Relaxed surfaces of CaNb2O6 (P-3)

Miller indices refer to the conventional cell with roughly a = 5.3 Å, c = 5.0 Å. A slab's termination, or an adsorbate's site, needn't be the most stable one. Unless it was free, the lattice is the bulk crystal's, which may come from another functional.

A (01-11) slab (4 Ca, 8 Nb and 24 O atoms), relaxed in r2SCAN:
36
Lattice="5.2811 0 0 -2.6405 6.7446 0 0 0 27.4673" pbc="T T F"
O 1.532 6.511 7.559
O 3.416 2.51 7.761
O -0.941 5.717 8.278
Nb 2.792 0.955 8.374
O 0.945 1.386 8.812
Ca -0.034 3.544 8.761
Nb 2.72 6.258 8.993
O 1.963 4.599 9.632
O 3.672 0.668 9.959
O -0.977 3.504 10.857
O -1.905 6.24 11.007
Nb 2.638 4.593 11.59
O 1.681 2.702 11.741
Ca 2.628 0.516 12.1
O 0.973 5.101 12.333
Nb 0.003 3.222 12.457
O 4.592 1.548 13.022
O -1.641 4.303 13.192
O 1.641 0.424 14.275
O 0.689 3.18 14.446
Nb -0.003 1.505 15.011
O 1.668 6.371 15.135
Ca 2.653 4.211 15.368
O 3.6 2.025 15.726
Nb 2.643 0.135 15.878
O -0.735 5.232 16.461
O 0.977 1.224 16.611
O 1.609 4.059 17.508
O 3.318 0.129 17.835
Nb -0.079 5.214 18.474
Ca 0.034 1.184 18.707
O -0.945 3.341 18.655
Nb 2.489 3.772 19.094
O -1.7 5.755 19.189
O 1.865 2.217 19.706
O 1.109 4.961 19.908

A (0001) slab (6 Ca, 12 Nb and 36 O atoms), relaxed in r2SCAN:
54
Lattice="5.2811 0 0 0 9.1471 0 0 0 29.8914" pbc="T T F"
Ca 5.207 0.139 8.091
O 1.144 1.771 8.824
O 3.813 2.563 8.769
O 0.564 4.669 8.848
O 3.183 9.123 8.844
O 3.655 6.392 8.879
O 0.901 7.494 8.918
Nb 0.059 3.109 9.704
Nb 2.593 7.572 9.854
Nb 5.199 6.081 10.135
Nb 2.714 1.544 10.19
O 4.4 1.656 11.044
O 1.725 2.952 10.992
O 4.537 4.525 11.022
O 1.625 6.257 11.048
O 1.954 0.025 11.066
O 4.242 7.467 11.1
Ca 2.629 4.58 12.462
Ca 0.009 9.141 12.478
O 3.333 0.02 13.87
O 0.995 1.68 13.863
O 3.595 2.877 13.864
O 0.691 4.592 13.859
O 3.628 6.249 13.867
O 0.961 7.447 13.864
Nb 5.28 3.048 14.715
Nb 2.642 7.624 14.723
Nb 2.642 1.526 15.177
Nb 5.28 6.097 15.168
O 4.327 1.696 16.027
O 1.646 2.894 16.028
O 4.588 4.553 16.021
O 1.679 6.273 16.028
O 4.294 7.472 16.025
O 1.95 9.128 16.033
Ca 2.631 4.579 17.414
Ca 0.011 9.14 17.429
O 3.522 2.917 18.847
O 0.686 4.549 18.825
O 3.68 6.254 18.791
O 1.015 7.464 18.843
O 3.384 0.048 18.87
O 0.916 1.621 18.9
Nb 5.208 3.029 19.701
Nb 2.722 7.64 19.756
Nb 0.048 6.148 20.037
Nb 2.582 1.464 20.188
O 4.739 4.597 21.048
O 1.74 6.227 20.974
O 4.267 7.329 21.012
O 2.077 9.052 21.044
O 4.109 2.01 21.122
O 1.497 2.803 21.068
Ca 2.715 4.434 21.8

A (10-12) slab (5 Ca, 10 Nb and 30 O atoms), relaxed in r2SCAN:
45
Lattice="5.2811 0 0 0 10.4039 0 0 0 25.6556" pbc="T T F"
O 0.421 7.32 7.402
O 4.896 0.305 7.653
Nb 0.274 9.11 8.232
O 3.596 5.45 8.25
Ca 5.195 2.343 8.579
O 0.926 4.537 8.728
O 1.891 9.468 8.845
Nb 5.197 6.172 8.852
O 3.224 2.962 9.553
O 4.62 8.11 9.559
Nb 2.599 5.001 9.966
O 1.617 6.587 10.106
O 0.895 1.51 10.454
O 4.27 5.546 10.69
Ca 2.71 8.633 10.757
O 3.613 0.492 11.046
Nb 2.573 2.107 11.127
O 1.91 4.025 11.49
O 0.727 9.43 11.901
Nb 5.204 0.969 12.268
O 4.234 2.603 12.352
Ca 0 4.724 12.828
O 3.667 7.863 12.76
O 1.614 1.585 12.896
O 1.047 6.845 13.303
Nb 0.077 8.479 13.388
O 4.554 0.017 13.754
O 3.371 5.422 14.165
Nb 2.709 7.34 14.529
O 1.668 8.955 14.61
Ca 2.571 0.815 14.899
O 1.011 3.902 14.965
O 4.386 7.938 15.202
O 3.664 2.861 15.55
Nb 2.682 4.446 15.689
O 0.661 1.338 16.096
O 2.057 6.485 16.103
Nb 0.084 3.276 16.804
O 3.39 10.384 16.811
O 4.355 4.91 16.928
Ca 0.086 7.104 17.077
Nb 5.007 0.338 17.424
O 1.685 3.997 17.405
O 0.385 9.143 18.003
O 4.86 2.128 18.253
